Relaxed point defects in YOF (P4/nmm)

Each is one defect in a periodic cell, named by the atoms that it adds and removes. Nearby atoms may have rearranged, and its site needn't be the most stable one. Unless it was free, the lattice is the bulk crystal's, which may come from another functional.

Ca in place of one Y atom (CaF48O48Y47, charge -1), relaxed in r2SCAN:
144
Lattice="0 -7.6667 -10.9007 7.6667 11.5 0 7.6667 -11.5 0" pbc="T T T"
O 6.694 -14.37 -10.891
O 10.556 -14.37 -10.892
O 2.888 -10.546 -10.889
O 4.806 -8.638 -10.892
O 8.625 -8.63 -10.897
O 12.444 -8.638 -10.892
O 4.805 -4.779 -10.891
O 8.625 -4.786 -10.891
O 12.445 -4.778 -10.891
O 6.716 -2.866 -10.896
O 10.535 -2.865 -10.896
O 4.791 -0.959 -10.9
O 8.625 -0.948 -10.896
O 6.695 0.954 -10.89
Y 8.625 -14.405 -9.757
Y 8.625 -10.554 -9.753
Y 4.772 -6.709 -9.756
Y 12.479 -6.708 -9.756
Y 8.624 0.99 -9.752
Y 4.795 -10.542 -9.747
Y 12.455 -10.542 -9.747
Ca 0.958 -6.708 -9.694
Y 8.625 -6.709 -9.75
Y 4.794 -2.875 -9.745
Y 8.625 -2.863 -9.743
Y 12.456 -2.874 -9.745
F 6.694 -14.369 -8.17
F 4.791 -12.459 -8.17
F 8.625 -12.463 -8.175
F 6.718 -10.551 -8.178
F 10.533 -10.55 -8.178
F 4.808 -8.643 -8.17
F 8.625 -8.63 -8.179
F 12.443 -8.643 -8.17
F 6.717 -6.708 -8.169
F 10.534 -6.708 -8.169
F 4.808 -4.776 -8.168
F 8.625 -4.788 -8.17
F 12.441 -4.774 -8.167
F 2.891 -2.868 -8.17
F 6.717 -2.867 -8.168
F 10.534 -2.866 -8.168
F 4.793 -0.959 -8.17
F 8.625 -0.954 -8.165
F 6.692 0.951 -8.167
F 10.558 0.951 -8.167
F 2.942 -6.711 -8.139
F 14.308 -6.707 -8.139
F 0.961 -4.739 -8.14
F 8.624 2.821 -8.138
Y 6.709 -12.465 -6.606
Y 2.868 -8.616 -6.605
Y 6.706 -8.623 -6.607
Y 10.545 -8.623 -6.607
Y 2.869 -4.801 -6.606
Y 6.707 -4.792 -6.6
Y 10.543 -4.792 -6.6
Y 14.382 -4.801 -6.606
Y 2.875 -0.965 -6.606
Y 6.711 -0.955 -6.598
Y 10.539 -0.954 -6.598
Y 6.716 2.884 -6.605
O 8.625 -12.46 -5.46
O 6.707 -10.542 -5.462
O 10.544 -10.542 -5.462
O 8.625 -8.625 -5.463
O 4.792 -0.959 -5.45
O 12.459 -0.958 -5.45
O 4.79 -8.624 -5.45
O 2.873 -6.708 -5.431
O 6.708 -6.709 -5.449
O 10.542 -6.709 -5.449
O 0.958 -4.793 -5.434
O 4.79 -4.793 -5.446
O 8.625 -4.793 -5.448
O 12.46 -4.793 -5.446
O 2.874 -2.879 -5.449
O 6.707 -2.875 -5.447
O 10.543 -2.875 -5.447
O 14.376 -2.878 -5.449
O 8.625 -0.957 -5.443
O 6.709 0.962 -5.447
O 10.542 0.962 -5.446
O 4.793 2.876 -5.45
O 8.625 2.878 -5.433
O 6.71 4.792 -5.432
Y 8.625 -10.542 -4.305
Y 4.795 -6.711 -4.292
Y 8.625 -6.715 -4.298
Y 12.456 -6.711 -4.292
Y 0.958 -2.869 -4.294
Y 4.79 -2.873 -4.294
Y 8.625 -2.876 -4.295
Y 12.46 -2.873 -4.294
Y 4.788 0.959 -4.296
Y 8.625 0.959 -4.291
Y 12.462 0.959 -4.296
Y 8.625 4.793 -4.284
F 6.712 -10.541 -2.75
F 8.625 -8.631 -2.751
F 2.872 0.959 -2.75
F 4.784 -8.627 -2.726
F 6.71 -6.706 -2.727
F 10.54 -6.706 -2.727
F 4.791 -4.792 -2.724
F 8.625 -4.793 -2.728
F 12.459 -4.792 -2.724
F 2.875 -2.878 -2.726
F 6.71 -2.878 -2.726
F 10.541 -2.878 -2.726
F 14.376 -2.878 -2.726
F 0.959 -0.951 -2.748
F 4.798 -0.957 -2.727
F 8.625 -0.961 -2.722
F 12.451 -0.957 -2.727
F 6.711 0.96 -2.724
F 10.539 0.96 -2.724
F 4.8 2.873 -2.726
F 8.625 2.876 -2.714
F 6.708 4.794 -2.716
F 10.542 4.794 -2.716
F 8.625 6.711 -2.717
Y 6.722 -8.643 -1.134
Y 2.875 -4.78 -1.143
Y 6.709 -4.803 -1.15
Y 10.541 -4.803 -1.15
Y 6.705 -0.961 -1.147
Y 10.545 -0.961 -1.147
Y 2.861 -0.941 -1.134
Y 14.389 -0.94 -1.134
Y 2.861 2.857 -1.135
Y 6.705 2.877 -1.14
Y 10.545 2.877 -1.14
Y 6.709 6.719 -1.143
O 8.625 -8.577 -0.041
O 4.793 -4.792 0.001
O 8.625 -4.802 -0.004
O 6.714 -2.885 -0.002
O 10.535 -2.885 -0.002
O 0.958 -1.006 -0.039
O 2.929 0.959 -0.035
O 6.712 0.957 -0.001
O 10.538 0.957 -0.001
O 14.321 0.959 -0.035

Pd in place of one Y atom (F20O20PdY19, charge -1), relaxed in r2SCAN:
60
Lattice="3.8333 7.6667 -5.4504 3.8333 7.6667 5.4504 7.6667 -3.8333 -5.4504" pbc="T T T"
F 10.248 4.787 -8.038
F 12.457 6.994 -8.04
Y 10.56 2.902 -6.608
Y 6.748 6.676 -6.612
Y 10.57 6.688 -6.607
O 8.629 -0.89 -5.482
O 4.787 6.64 -5.482
O 6.711 0.963 -5.439
O 8.633 2.879 -5.445
O 6.706 4.785 -5.439
O 10.561 4.794 -5.412
O 8.641 6.695 -5.443
O 12.462 6.687 -5.413
O 10.547 8.615 -5.445
O 12.451 10.543 -5.439
Y 4.781 0.969 -4.289
Y 8.631 0.952 -4.272
Y 4.785 4.796 -4.273
Y 8.635 4.782 -4.289
Y 8.62 8.619 -4.272
Y 12.45 8.612 -4.289
F 4.736 -0.863 -2.726
F 2.88 1.047 -2.724
F 6.616 1.036 -2.725
F 8.646 2.796 -2.708
F 4.771 2.952 -2.708
F 2.785 4.733 -2.728
F 6.801 4.711 -2.726
F 10.536 4.702 -2.726
F 8.679 6.611 -2.726
F 12.368 6.717 -2.726
F 10.457 8.602 -2.708
F 12.379 10.439 -2.724
F 8.702 10.639 -2.725
F 10.626 12.478 -2.708
F 4.793 6.421 -2.588
F 6.999 8.627 -2.588
Y 10.511 2.834 -1.162
Y 2.906 2.915 -1.163
Y 6.68 6.726 -1.157
Y 10.502 6.739 -1.163
Y 6.69 10.513 -1.157
Y 6.706 2.874 -1.139
Y 10.54 10.541 -1.139
O 2.943 0.953 -0.03
O 4.797 2.871 0.012
O 2.889 4.807 0.006
O 6.702 4.8 0.004
O 10.471 4.796 -0.032
O 4.787 6.728 0.039
O 8.609 6.721 0.008
O 6.689 8.62 0.038
O 8.615 10.536 0.006
O 6.694 12.442 0.006
Pd 0.957 0.958 0.121
Y 4.8 4.801 1.161
Y 8.628 4.797 1.178
Y 4.792 8.625 1.201
F 2.965 4.849 2.722
F 4.881 6.698 2.724

Pd in place of one Y atom (F20O20PdY19, charge +1, atomic moments summing to 1.9 μB), loosely relaxed in r2SCAN:
60
Lattice="3.8333 7.6667 -5.4504 3.8333 7.6667 5.4504 7.6667 -3.8333 -5.4504" pbc="T T T"
F 10.264 4.797 -8.055
F 12.467 6.986 -8.06
Y 6.791 6.648 -6.671
Y 10.537 2.931 -6.61
Y 10.602 6.708 -6.61
O 8.641 -0.983 -5.467
O 6.742 0.918 -5.45
O 6.673 4.83 -5.45
O 4.775 6.732 -5.468
O 8.619 6.749 -5.457
O 8.609 2.906 -5.424
O 10.549 4.829 -5.408
O 12.498 6.696 -5.411
O 10.572 8.633 -5.424
Y 4.789 0.935 -4.29
Y 8.622 0.985 -4.251
Y 4.793 4.764 -4.252
Y 8.626 4.813 -4.29
Y 12.481 8.618 -4.291
Y 8.652 8.633 -4.247
F 4.721 -0.889 -2.741
F 6.604 1.021 -2.72
F 2.889 1.057 -2.694
F 8.624 2.778 -2.706
F 4.793 2.973 -2.704
F 2.799 4.723 -2.742
F 6.813 4.73 -2.72
F 10.528 4.691 -2.694
F 8.696 6.637 -2.742
F 12.36 6.713 -2.694
F 10.45 8.619 -2.698
F 12.392 10.436 -2.72
F 8.69 10.646 -2.72
F 10.633 12.463 -2.699
F 4.782 6.429 -2.609
F 6.986 8.617 -2.605
Y 10.464 2.783 -1.228
Y 2.952 2.965 -1.228
Y 6.647 6.706 -1.16
Y 10.458 6.766 -1.22
Y 6.712 10.483 -1.159
Y 6.708 2.874 -1.14
Y 10.541 10.541 -1.142
O 2.861 0.964 -0.015
O 4.76 2.845 0
O 8.655 2.903 -0.001
O 2.834 4.787 -0.007
O 6.677 4.781 0.027
O 10.556 4.784 -0.014
O 4.751 6.718 0.039
O 8.629 6.666 -0.006
O 6.701 8.585 0.042
O 8.64 10.509 0.027
O 6.748 12.462 -0.007
Pd 0.958 0.957 0.208
Y 4.768 4.797 1.16
Y 8.597 4.782 1.203
Y 4.791 8.624 1.194
F 2.95 4.858 2.708
F 4.889 6.702 2.755

Pd in place of one Y atom (F20O20PdY19, charge +3), loosely relaxed in r2SCAN:
60
Lattice="3.8333 7.6667 -5.4504 3.8333 7.6667 5.4504 7.6667 -3.8333 -5.4504" pbc="T T T"
F 12.327 6.447 -8.44
F 10.017 4.847 -7.885
Y 6.729 6.651 -6.726
Y 10.539 6.728 -6.58
Y 10.435 2.957 -6.538
O 6.663 4.841 -5.528
O 12.508 6.733 -5.489
O 8.553 6.833 -5.503
O 6.888 0.779 -5.434
O 10.6 8.679 -5.391
O 8.552 2.943 -5.343
O 10.513 4.867 -5.31
O 4.875 6.872 -5.273
Y 4.818 0.895 -4.358
Y 4.838 4.73 -4.306
Y 8.564 4.9 -4.287
Y 8.679 8.687 -4.283
Y 12.531 8.658 -4.31
Y 8.622 1.128 -4.144
Pd 4.727 8.436 -4.143
F 6.6 8.36 -3.019
F 4.626 -0.827 -2.803
F 4.942 2.888 -2.785
F 3.023 4.833 -2.79
F 6.621 4.928 -2.757
F 8.496 10.538 -2.773
F 6.771 0.945 -2.675
F 8.624 2.992 -2.674
F 8.678 6.685 -2.747
F 4.423 6.988 -2.697
F 10.374 8.641 -2.669
F 12.419 10.35 -2.668
F 10.543 12.371 -2.732
F 10.654 4.795 -2.569
F 12.461 6.938 -2.56
Y 3.091 3.051 -1.417
Y 10.469 6.711 -1.267
Y 6.664 6.673 -1.17
Y 6.751 10.548 -1.173
Y 10.579 10.498 -1.166
Y 6.772 2.902 -1.121
Y 10.589 2.93 -1.111
O 2.903 1.056 -0.254
O 1.666 1.774 -0.101
O 4.791 2.895 -0.062
O 8.655 6.621 -0.076
O 6.736 8.589 -0.113
O 6.815 12.496 -0.051
O 8.731 2.969 0.026
O 2.702 4.704 -0.025
O 6.676 4.794 0.032
O 4.72 6.688 0.01
O 8.684 10.476 -0.022
O 10.754 4.905 0.295
Y 4.738 4.775 1.141
Y 4.819 8.631 1.121
Y 8.573 4.815 1.244
F 6.685 8.819 2.58
F 2.791 4.82 2.747
F 4.815 6.651 2.796

Pd in place of one Y atom (F20O20PdY19, charge -3), loosely relaxed in r2SCAN:
60
Lattice="3.8333 7.6667 -5.4504 3.8333 7.6667 5.4504 7.6667 -3.8333 -5.4504" pbc="T T T"
F 11.934 6.908 -8.217
F 9.974 4.713 -7.934
Y 10.633 2.891 -6.6
Y 10.432 6.607 -6.504
Y 6.714 6.736 -6.448
O 8.517 -0.723 -5.829
O 8.652 2.801 -5.582
O 4.802 6.563 -5.557
O 12.412 6.649 -5.569
O 6.751 4.733 -5.499
O 10.498 8.584 -5.527
O 6.597 0.993 -5.448
O 10.519 4.74 -5.335
O 6.757 8.618 -5.275
O 8.601 6.668 -5.182
Y 8.625 0.9 -4.413
Y 12.438 8.577 -4.393
Y 8.578 4.66 -4.268
Y 4.74 4.832 -4.34
Y 4.78 1.054 -4.221
Y 8.671 8.695 -4.243
Pd 5.533 9.397 -3.801
F 6.628 4.2 -2.974
F 6.736 1.41 -2.888
F 9.019 2.884 -2.856
F 2.749 5.332 -2.943
F 11.901 10.45 -2.944
F 4.391 2.895 -2.767
F 10.542 8.163 -2.843
F 8.969 10.702 -2.825
F 10.609 12.872 -2.796
F 10.827 5.054 -2.655
F 5.085 6.345 -2.569
F 4.873 -0.467 -2.424
F 8.442 5.962 -2.381
F 7.949 8.454 -2.113
Y 6.674 2.86 -1.163
Y 6.706 10.486 -1.202
Y 2.815 2.774 -1.088
Y 10.589 2.934 -1.112
Y 10.512 10.512 -1.135
Y 10.356 6.649 -1.044
Y 6.741 6.79 -1.032
O 8.568 2.818 -0.092
O 2.948 4.798 -0.088
O 6.675 4.794 -0.073
O 6.648 12.408 -0.09
O 4.81 2.873 -0.018
O 10.364 4.762 -0.015
O 4.812 6.767 0.04
O 8.585 10.582 -0.042
O 6.686 8.684 0.141
O 8.546 6.738 0.295
Y 8.574 4.686 1.137
Y 4.785 4.818 1.13
Y 4.788 8.664 1.222
F 5.338 10.654 2.437
F 2.856 4.535 2.627
F 4.498 6.636 2.627
F 6.468 8.451 2.903

Pd in place of one Y atom (F20O20PdY19, charge -2, atomic moments summing to 1 μB), loosely relaxed in r2SCAN:
60
Lattice="3.8333 7.6667 -5.4504 3.8333 7.6667 5.4504 7.6667 -3.8333 -5.4504" pbc="T T T"
F 8.679 2.733 -8.113
F 10.28 4.868 -8.084
F 12.542 6.984 -8.084
Y 10.57 2.896 -6.611
Y 10.574 6.687 -6.608
Y 6.715 2.872 -6.533
Y 6.745 6.619 -6.543
O 8.676 -0.739 -5.589
O 4.76 6.484 -5.588
O 10.58 4.772 -5.457
O 12.452 6.678 -5.459
O 8.659 2.869 -5.424
O 8.686 6.628 -5.411
O 10.547 8.597 -5.419
O 6.695 0.997 -5.339
O 6.739 4.746 -5.338
O 12.425 10.517 -5.343
Y 4.744 0.992 -4.25
Y 8.677 0.962 -4.271
Y 4.759 4.784 -4.269
Y 8.691 4.752 -4.25
Y 8.64 8.581 -4.268
Y 12.429 8.567 -4.248
F 10.581 4.369 -2.839
F 12.036 6.678 -2.847
F 4.586 -0.85 -2.724
F 6.565 0.913 -2.656
F 2.771 4.584 -2.72
F 6.865 4.836 -2.658
F 8.845 6.6 -2.723
F 8.586 10.693 -2.655
F 8.508 2.755 -2.646
F 4.922 3 -2.64
F 4.726 6.436 -2.637
F 6.987 8.55 -2.639
F 10.429 8.75 -2.643
F 10.668 12.333 -2.643
Y 6.693 6.725 -1.162
Y 6.699 10.515 -1.16
Y 10.469 2.845 -1.093
Y 2.969 2.903 -1.093
Y 6.715 2.873 -1.082
Y 10.524 6.789 -1.094
O 3.109 0.915 -0.147
O 10.33 4.83 -0.134
O 2.963 4.843 0.04
O 6.722 4.817 0.03
O 4.817 6.735 -0.009
O 8.581 6.782 0.038
O 6.688 8.639 -0.011
O 8.607 10.543 0.032
O 6.639 12.405 0.039
O 4.843 2.896 0.114
Pd 0.97 0.956 0.15
Y 4.838 4.847 1.204
Y 8.628 4.829 1.185
Y 4.799 8.623 1.174
F 5.23 6.743 2.605
F 6.684 9.059 2.6
F 2.991 5.009 2.725

Pd in place of one Y atom (F20O20PdY19, atomic moments summing to 1 μB), loosely relaxed in r2SCAN:
60
Lattice="3.8333 7.6667 -5.4504 3.8333 7.6667 5.4504 7.6667 -3.8333 -5.4504" pbc="T T T"
F 12.46 6.992 -8.05
F 10.255 4.793 -8.049
Y 6.773 6.66 -6.657
Y 10.547 2.918 -6.612
Y 10.584 6.702 -6.611
O 8.628 -0.942 -5.472
O 6.729 0.939 -5.456
O 6.688 4.811 -5.456
O 4.789 6.693 -5.472
O 8.625 6.727 -5.458
O 8.62 2.894 -5.44
O 10.555 4.815 -5.416
O 12.482 6.695 -5.416
O 10.561 8.63 -5.441
Y 4.785 0.951 -4.299
Y 8.625 0.967 -4.266
Y 4.792 4.783 -4.266
Y 8.631 4.8 -4.299
Y 8.634 8.626 -4.266
Y 12.467 8.619 -4.3
F 4.732 -0.871 -2.738
F 2.88 1.048 -2.716
F 6.614 1.035 -2.734
F 8.644 2.791 -2.714
F 4.773 2.959 -2.714
F 2.792 4.73 -2.74
F 6.802 4.715 -2.734
F 10.537 4.703 -2.715
F 8.685 6.621 -2.739
F 12.367 6.717 -2.716
F 10.453 8.607 -2.713
F 12.382 10.442 -2.733
F 8.701 10.641 -2.733
F 10.63 12.477 -2.713
F 4.789 6.425 -2.599
F 6.995 8.623 -2.599
Y 10.493 2.811 -1.207
Y 2.923 2.94 -1.206
Y 6.666 6.714 -1.161
Y 10.476 6.757 -1.206
Y 6.703 10.5 -1.161
Y 6.708 2.875 -1.146
Y 10.541 10.541 -1.146
O 2.891 0.956 -0.022
O 4.772 2.855 -0.006
O 8.644 2.896 -0.006
O 2.857 4.793 -0.009
O 6.688 4.787 0.01
O 10.526 4.795 -0.021
O 4.768 6.723 0.034
O 8.624 6.69 -0.007
O 6.695 8.602 0.034
O 8.63 10.523 0.01
O 6.727 12.459 -0.009
Pd 0.958 0.959 0.161
Y 4.783 4.799 1.151
Y 8.615 4.791 1.184
Y 4.791 8.625 1.192
F 2.958 4.853 2.71
F 4.881 6.7 2.734

Pd in place of one Y atom (F20O20PdY19, charge +2, atomic moments summing to 0.9 μB), loosely relaxed in r2SCAN:
60
Lattice="3.8333 7.6667 -5.4504 3.8333 7.6667 5.4504 7.6667 -3.8333 -5.4504" pbc="T T T"
F 12.366 6.453 -8.398
F 10.047 4.815 -7.943
Y 6.711 6.651 -6.708
Y 10.444 2.94 -6.556
Y 10.524 6.725 -6.594
O 6.674 4.811 -5.541
O 12.48 6.718 -5.495
O 8.55 6.824 -5.488
O 6.88 0.775 -5.434
O 8.564 2.922 -5.359
O 10.494 4.857 -5.36
O 10.586 8.666 -5.401
O 4.846 6.821 -5.29
Y 4.8 0.908 -4.348
Y 4.828 4.721 -4.34
Y 8.555 4.883 -4.31
Y 12.525 8.642 -4.333
Y 8.668 8.697 -4.274
Y 8.623 1.117 -4.154
Pd 4.719 8.411 -4.13
F 4.659 -0.809 -2.782
F 4.908 2.868 -2.783
F 3.063 4.831 -2.78
F 6.594 4.936 -2.772
F 8.693 6.601 -2.754
F 8.593 10.657 -2.762
F 6.785 0.953 -2.677
F 8.595 2.999 -2.69
F 6.911 8.576 -2.732
F 10.324 8.642 -2.669
F 12.426 10.292 -2.656
F 10.623 12.405 -2.739
F 10.676 4.778 -2.645
F 4.571 7 -2.604
F 12.445 6.973 -2.557
Y 3.063 3.025 -1.391
Y 10.434 6.681 -1.256
Y 6.629 6.72 -1.168
Y 6.732 10.493 -1.203
Y 10.578 10.483 -1.182
Y 6.758 2.901 -1.117
Y 10.588 2.951 -1.095
O 2.932 1.029 -0.221
O 1.663 1.743 -0.123
O 4.791 2.901 -0.052
O 8.589 6.702 -0.083
O 6.787 12.469 -0.057
O 8.691 2.937 0.028
O 2.712 4.705 -0.027
O 6.668 4.812 0.002
O 4.702 6.702 0.038
O 6.692 8.609 -0.025
O 8.675 10.463 -0.043
O 10.594 4.914 0.102
Y 4.742 4.783 1.142
Y 4.785 8.635 1.141
Y 8.597 4.848 1.174
F 6.647 8.8 2.62
F 2.776 4.835 2.729
F 4.826 6.625 2.799

As in place of one F atom (AsF19O20Y20, charge -2), loosely relaxed in r2SCAN:
60
Lattice="3.8333 7.6667 -5.4504 3.8333 7.6667 5.4504 7.6667 -3.8333 -5.4504" pbc="T T T"
F 10.523 4.774 -8.238
F 12.081 7.025 -8.222
Y 6.747 6.682 -6.654
Y 10.526 2.859 -6.612
Y 10.574 6.654 -6.618
O 10.595 8.626 -5.589
O 8.618 -0.917 -5.496
O 6.717 0.974 -5.487
O 8.629 2.876 -5.454
O 10.544 4.778 -5.492
O 4.806 6.69 -5.544
O 8.646 6.665 -5.486
O 6.728 4.791 -5.413
O 12.45 6.7 -5.387
Y 4.788 8.63 -4.498
Y 8.639 8.613 -4.493
Y 8.614 0.975 -4.301
Y 4.853 4.824 -4.291
Y 8.651 4.773 -4.298
Y 12.41 8.639 -4.29
Y 4.827 0.99 -4.248
F 10.665 4.384 -2.851
F 6.602 1.343 -2.835
F 10.545 8.666 -2.79
F 4.961 -0.782 -2.702
F 8.618 2.884 -2.711
F 4.643 3.056 -2.74
F 6.731 4.802 -2.655
F 4.428 6.372 -2.743
F 9.008 6.372 -2.75
F 12.264 6.549 -2.724
As 6.716 8.623 -2.732
F 12.47 10.532 -2.746
F 8.95 10.929 -2.691
F 2.493 4.663 -2.619
F 10.952 12.563 -2.604
Y 10.526 2.821 -1.168
Y 2.855 2.898 -1.202
Y 6.73 2.929 -1.165
Y 10.521 6.767 -1.161
Y 10.565 10.562 -1.156
Y 6.716 6.697 -0.954
Y 6.729 10.546 -0.965
O 2.883 0.956 -0.243
O 4.788 2.89 -0.076
O 10.499 4.79 -0.145
O 8.63 2.872 -0.003
O 2.866 4.797 0.029
O 4.756 6.694 0.021
O 8.675 10.557 0.038
O 6.716 4.74 0.144
O 8.653 6.717 0.085
O 6.714 12.505 0.132
O 6.719 8.625 0.241
Y 4.738 4.765 1.153
Y 8.688 4.768 1.162
Y 4.77 8.598 1.19
F 4.975 6.524 2.694
F 6.702 8.642 2.723
F 2.837 4.802 2.782

As in place of one F atom (AsF19O20Y20), relaxed in r2SCAN:
60
Lattice="3.8333 7.6667 -5.4504 3.8333 7.6667 5.4504 7.6667 -3.8333 -5.4504" pbc="T T T"
F 12.047 6.888 -8.339
F 8.646 2.861 -8.18
F 10.445 4.771 -8.246
Y 10.568 6.678 -6.678
Y 10.51 2.82 -6.596
Y 6.748 2.932 -6.588
Y 6.72 6.701 -6.551
O 10.684 8.609 -5.608
O 8.608 -0.996 -5.528
O 6.705 0.955 -5.522
O 10.56 4.796 -5.535
O 8.662 6.739 -5.514
O 12.505 6.713 -5.49
O 4.781 6.776 -5.509
O 12.465 10.537 -5.453
O 8.631 2.873 -5.434
O 6.731 4.831 -5.38
O 6.714 8.62 -4.919
Y 4.482 8.643 -4.365
Y 8.94 8.586 -4.359
Y 4.823 0.961 -4.326
Y 8.578 0.954 -4.312
Y 4.843 4.828 -4.26
Y 8.691 4.79 -4.314
Y 12.501 8.626 -4.297
F 6.617 1.25 -2.852
F 10.661 4.465 -2.878
F 9.037 6.504 -2.859
As 6.712 8.624 -2.924
F 4.907 -0.797 -2.761
F 4.419 6.466 -2.765
F 12.281 6.586 -2.808
F 10.615 8.696 -2.784
F 8.613 2.893 -2.73
F 4.691 3.024 -2.705
F 6.746 4.844 -2.656
F 8.917 10.868 -2.674
F 2.595 4.619 -2.585
F 10.86 12.589 -2.579
F 2.849 0.972 -2.479
Y 10.519 2.849 -1.208
Y 6.74 2.895 -1.2
Y 10.532 6.745 -1.215
Y 2.891 2.873 -1.084
Y 6.783 10.653 -1.056
Y 6.683 6.602 -1.045
O 10.411 4.802 -0.172
O 4.821 2.803 -0.024
O 4.765 6.679 0.007
O 8.605 6.702 -0.005
O 6.725 8.628 -0.009
O 8.677 10.574 0.042
O 6.676 4.727 0.102
O 2.869 4.757 0.066
O 6.759 12.521 0.098
Y 4.78 8.629 1.101
Y 4.755 4.766 1.186
Y 8.603 4.774 1.154
F 4.931 6.534 2.721
F 2.796 4.763 2.785

As in place of one F atom (AsF19O20Y20, charge +2), loosely relaxed in r2SCAN:
60
Lattice="3.8333 7.6667 -5.4504 3.8333 7.6667 5.4504 7.6667 -3.8333 -5.4504" pbc="T T T"
F 8.815 2.922 -8.24
F 10.517 4.906 -8.186
F 12.66 6.543 -8.144
Y 10.456 2.858 -6.574
Y 6.63 6.707 -6.633
Y 10.608 6.665 -6.633
O 8.623 6.703 -5.694
O 8.554 2.864 -5.486
O 4.724 6.769 -5.453
O 10.598 8.591 -5.496
O 8.643 -0.948 -5.436
O 6.686 0.915 -5.353
O 6.658 4.838 -5.425
O 10.531 4.785 -5.442
O 12.485 6.699 -5.386
O 6.686 8.602 -5.368
Y 8.695 8.555 -4.459
Y 8.598 4.811 -4.385
Y 8.612 0.977 -4.28
Y 4.756 4.878 -4.271
Y 4.69 8.658 -4.323
Y 4.82 1.039 -4.226
Y 12.44 8.669 -4.247
F 4.651 -0.937 -3.052
F 9.29 6.658 -3.119
F 8.57 3.008 -2.756
F 10.674 8.881 -2.755
F 6.773 0.86 -2.71
F 4.846 2.752 -2.689
F 10.795 4.69 -2.672
F 2.991 4.762 -2.651
F 6.607 4.787 -2.714
F 4.716 6.822 -2.708
F 12.476 6.8 -2.7
F 8.363 10.648 -2.718
F 10.559 12.305 -2.667
As 8.063 8.228 -1.594
Y 6.718 2.826 -1.155
Y 10.492 2.957 -1.154
Y 6.307 6.364 -1.153
Y 10.683 6.721 -1.219
Y 2.89 2.872 -1.12
Y 10.427 10.527 -1.103
Y 6.647 10.814 -1.092
O 8.465 6.771 -0.526
O 6.748 8.608 -0.285
O 4.799 2.847 -0.01
O 8.597 2.895 -0.014
O 2.854 4.778 0.045
O 10.443 4.907 0.011
O 6.649 4.714 0.119
O 4.678 6.689 0.123
O 8.552 10.626 0.111
O 6.672 12.571 0.073
Y 8.578 4.723 1.199
Y 4.745 8.625 1.175
Y 4.715 4.725 1.254
F 6.637 8.661 2.639
F 2.722 4.911 2.8
F 4.849 6.564 2.758

As in place of one F atom (AsF19O20Y20, charge +4), loosely relaxed in r2SCAN:
60
Lattice="3.8333 7.6667 -5.4504 3.8333 7.6667 5.4504 7.6667 -3.8333 -5.4504" pbc="T T T"
F 12.33 6.766 -8.208
F 8.646 2.957 -8.122
F 10.634 4.709 -8.099
Y 10.556 2.895 -6.567
Y 6.571 6.69 -6.558
Y 10.548 6.584 -6.547
O 8.538 6.638 -5.553
O 8.608 2.876 -5.478
O 8.649 -0.889 -5.428
O 6.653 0.997 -5.361
O 6.499 4.652 -5.432
O 12.567 6.548 -5.413
O 4.706 6.789 -5.383
O 10.596 8.498 -5.42
O 6.69 8.641 -5.385
O 10.495 4.758 -5.324
O 12.5 10.489 -5.339
Y 8.655 8.543 -4.39
Y 8.646 1.033 -4.291
Y 8.527 4.755 -4.297
Y 12.516 8.538 -4.252
Y 4.731 8.694 -4.266
Y 4.673 4.859 -4.248
Y 4.991 0.955 -3.868
F 5.089 -1.023 -2.876
F 4.633 2.875 -2.799
F 8.493 6.543 -2.795
F 4.739 6.636 -2.755
F 8.624 3.02 -2.671
F 6.545 4.605 -2.722
F 2.823 4.82 -2.684
F 12.585 6.593 -2.661
F 10.848 8.588 -2.707
F 10.63 12.559 -2.673
F 6.82 1.083 -2.631
F 10.582 4.862 -2.642
F 8.584 10.841 -2.642
O 6.762 8.631 -2.074
Y 6.497 6.389 -1.356
Y 6.453 10.848 -1.389
As 8.388 8.647 -1.333
Y 10.712 6.753 -1.186
Y 10.656 10.557 -1.235
Y 2.924 2.933 -1.074
Y 10.496 2.975 -1.127
Y 6.804 2.82 -1.05
O 8.208 7.286 -0.184
O 8.139 9.962 -0.138
O 4.866 2.857 0.033
O 4.902 6.816 0.019
O 6.742 12.467 -0.028
O 2.956 4.838 0.052
O 6.806 4.789 0.055
O 10.417 4.979 0.052
Y 4.852 4.828 1.198
Y 8.629 4.693 1.285
Y 4.658 8.585 1.308
F 6.749 8.37 2.546
F 2.72 4.967 2.715
F 4.711 6.671 2.78

As in place of one F atom (AsF19O20Y20, charge +1, atomic moments summing to 0.7 μB), loosely relaxed in r2SCAN:
60
Lattice="3.8333 7.6667 -5.4504 3.8333 7.6667 5.4504 7.6667 -3.8333 -5.4504" pbc="T T T"
F 12.103 6.822 -8.367
F 10.445 4.747 -8.241
Y 10.571 6.705 -6.701
Y 10.523 2.852 -6.6
Y 6.713 6.627 -6.637
O 8.634 -1.025 -5.564
O 8.629 6.77 -5.566
O 10.69 8.617 -5.601
O 6.707 0.924 -5.527
O 8.63 2.874 -5.457
O 10.554 4.825 -5.532
O 12.505 6.735 -5.497
O 4.818 6.806 -5.507
O 6.733 4.815 -5.407
O 6.714 8.624 -4.671
Y 8.964 8.573 -4.367
Y 4.465 8.66 -4.358
Y 4.833 0.928 -4.329
Y 8.583 0.945 -4.329
Y 8.68 4.801 -4.332
Y 12.508 8.656 -4.306
Y 4.865 4.853 -4.248
F 9.004 6.584 -2.913
F 4.841 -0.89 -2.795
F 6.622 1.137 -2.819
F 8.614 2.891 -2.764
F 10.65 4.587 -2.83
F 12.375 6.664 -2.808
As 6.713 8.625 -2.848
F 10.626 8.712 -2.789
F 4.758 3.027 -2.703
F 6.786 4.888 -2.665
F 4.596 6.532 -2.705
F 12.482 10.533 -2.745
F 8.777 10.774 -2.655
F 2.724 4.705 -2.639
F 10.727 12.513 -2.636
F 2.855 0.962 -2.418
Y 2.887 2.946 -1.174
Y 6.729 2.881 -1.22
Y 10.532 2.865 -1.225
Y 10.529 6.715 -1.244
Y 10.567 10.565 -1.145
Y 6.641 6.571 -0.988
Y 6.8 10.687 -0.991
O 10.41 4.798 -0.154
O 4.779 2.775 -0.041
O 8.631 2.875 -0.035
O 2.862 4.769 0.041
O 8.594 6.68 -0.035
O 6.719 8.628 0.031
O 6.645 4.706 0.096
O 4.746 6.685 0.063
O 8.687 10.568 0.079
O 6.785 12.547 0.097
Y 8.591 4.755 1.144
Y 4.765 8.661 1.112
Y 4.729 4.736 1.198
F 4.85 6.526 2.739
F 2.769 4.722 2.783
